Crystal record: AgKMnTe2 (I-4m2)

This crystal was derived from AgTlMnTe2 (I-4m2; itself a constructed crystal) by replacing Tl by K.

The geometry is from PBEsol (VASP, 500 eV cutoff) under symmetry constraints. Single-point runs followed with the hybrid HSE06 (VASP). Values from the machine-learned potential SevenNet-l3i5 follow a separate relaxation.

Computing times, on virtual CPUs of a shared Intel Xeon server
Method | k-points | One run
PBEsol (VASP) | 4×5×5 | not given
r2SCAN (VASP) | 4×5×5 | not given
HSE06 (VASP) | 3×3×3 | not given
SevenNet-l3i5 | n/a | under 1 s on 1 CPU
PBEsol+DMFT (w2dynamics) | 8×8×8 | 6.5 min on 8 CPUs
One run is the wall time to compute the 10-atom cell from scratch, at fixed geometry with those k-points, plus any analysis of its bands, orbitals and charges, which differs between methods. DMFT's k-points and times are for primitive cells, which can have fewer atoms, and one run covers its bands and all the iterations of its loop.

Spin-orbit coupling is left out of the properties listed below, though the crystal holds Te. The formation energy's elemental references include antiferromagnetic fcc Mn. Bulk AgKMnTe2 was computed with one antiparallel order, which can lower its symmetry. At its relaxed geometry under PBEsol, the parallel order ends about 175 meV per magnetic atom higher, and no other order was tried.

data_AgKMnTe2
_symmetry_space_group_name_H-M 'I-4m2'
_symmetry_Int_Tables_number 119
_cell_length_a 4.341
_cell_length_b 4.341
_cell_length_c 14.854
_cell_angle_alpha 90
_cell_angle_beta 90
_cell_angle_gamma 90
loop_
_atom_site_label
_atom_site_fract_x
_atom_site_fract_y
_atom_site_fract_z
Mn1 0 0.5 0.25
Ag1 0.5 0 0.25
Te1 0 0 0.3645
K1 0 0 0

Method | Band gap (eV) | Formation energy (eV/atom) | Volume per atom (Å³) | Bulk modulus (GPa)
PBEsol | 1.11 | −0.428 | 28.00 | n/a
HSE06 | 2.49 | n/a | n/a | n/a
SevenNet-l3i5 | n/a | −0.476 | 30.99 | 20

In PBEsol the gap is indirect; the valence edge is mainly Te p and Mn d; the conduction edge is mainly Mn d. r2SCAN-L in the program VASP has no result, as it failed a test of convergence. Dynamical mean-field theory (PBEsol+DMFT in w2dynamics; U = 6 eV and J = 0.76 eV on Mn d; a static U of 2 eV on Te p) describes the paramagnet at 600 K. Such results depend on U and J, and a gap is typically 0.6 eV off. The paramagnet is an insulator, whose gap is set by a wide band with few states. It has a gap of about 1.8 eV and unscreened d moments of up to 4.8 μB.

At 0 K, SevenNet-l3i5 finds no imaginary vibration in a supercell of 80 atoms.